Relaxed surfaces of Nd4Te3 (I-43d)

Miller indices refer to the conventional cell with roughly a = 9.4 Å. A slab's termination, or an adsorbate's site, needn't be the most stable one. Unless it was free, the lattice is the bulk crystal's, which may come from another functional.

A (100) slab (24 Nd and 18 Te atoms), relaxed in r2SCAN+rVV10 with the first 17 atoms held:
42
Lattice="9.3846 0 0 0 9.3846 0 0 0 29.0934" pbc="T T F"
Nd 0.67 0.67 11.949
Nd 8.715 4.023 11.949
Te 0 7.038 12.452
Nd 3.016 6.369 12.956
Nd 6.369 7.708 12.956
Te 3.519 0 13.625
Te 5.865 4.692 13.625
Nd 6.369 1.677 14.295
Nd 3.016 3.016 14.295
Te 0 2.346 14.798
Nd 8.715 5.362 15.302
Nd 0.67 8.715 15.302
Te 2.346 5.865 15.972
Te 7.038 8.212 15.972
Nd 5.362 5.362 16.641
Nd 4.023 8.715 16.641
Te 4.692 2.346 17.145
Te 4.692 2.346 7.842
Nd 7.651 1.774 8.489
Nd 1.733 2.918 8.489
Te 8.475 4.752 8.766
Te 0.91 9.325 8.766
Nd 1.686 6.425 9.779
Nd 7.698 7.652 9.779
Te 4.692 7.038 10.098
Nd 3.987 0.604 10.505
Nd 5.398 4.088 10.505
Te 7.002 1.167 11.332
Te 2.382 3.525 11.332
Nd 7.719 1.657 17.741
Nd 1.665 3.035 17.741
Te 8.219 4.719 18.262
Te 1.165 9.358 18.262
Nd 1.725 6.352 19.071
Nd 7.66 7.725 19.071
Te 4.692 7.038 19.503
Nd 4.024 0.653 19.814
Nd 5.36 4.039 19.814
Te 6.911 1.379 20.884
Te 2.473 3.314 20.884
Nd 0.536 0.705 21.085
Nd 8.848 3.987 21.085

A (111) slab (32 Nd and 24 Te atoms), relaxed in r2SCAN+rVV10 with the first 28 atoms held:
56
Lattice="13.2718 0 0 6.6359 11.4938 0 0 0 27.9027" pbc="T T F"
Te 12.442 5.268 11.533
Te 15.76 8.141 11.533
Te 11.613 9.578 11.533
Nd 4.265 1.369 11.824
Nd 9.954 3.009 11.824
Nd 5.689 7.116 11.824
Nd 0 0 12.015
Te 7.465 1.437 12.887
Te 4.147 4.31 12.887
Te 8.295 5.747 12.887
Nd 14.219 3.285 13.178
Nd 9.007 9.031 13.178
Nd 16.59 10.672 13.178
Nd 13.272 7.663 13.37
Te 2.488 0.479 14.242
Te 11.613 1.916 14.242
Te 5.806 9.099 14.242
Nd 10.901 5.2 14.533
Nd 16.59 6.84 14.533
Nd 12.325 10.947 14.533
Nd 6.636 3.831 14.724
Te 14.101 5.268 15.597
Te 10.783 8.141 15.597
Te 14.931 9.578 15.597
Nd 9.007 1.369 15.887
Nd 3.318 3.009 15.887
Nd 7.583 7.116 15.887
Nd 0 0 16.079
Nd 8.767 1.381 8.041
Nd 3.449 3.211 8.041
Nd 7.692 6.901 8.041
Te 5.699 1.234 8.747
Te 9.354 4.318 8.747
Te 4.855 5.942 8.747
Nd 12.386 3.219 9.228
Nd 17.563 9.117 9.228
Nd 9.867 10.652 9.228
Te 10.783 0.527 10.177
Te 1.701 1.891 10.177
Te 7.424 9.075 10.177
Nd 6.636 3.831 10.503
Nd 15.597 5.213 10.552
Nd 9.988 6.874 10.552
Nd 14.231 10.9 10.552
Te 5.845 1.255 17.02
Te 9.263 4.434 17.02
Te 4.8 5.805 17.02
Nd 12.342 3.159 17.158
Nd 13.272 7.663 17.223
Nd 17.636 9.109 17.158
Nd 9.837 10.719 17.158
Nd 6.636 3.831 18.287
Te 10.65 0.614 18.387
Te 1.843 1.964 18.387
Te 7.416 8.916 18.387
Nd 0 0 19.617
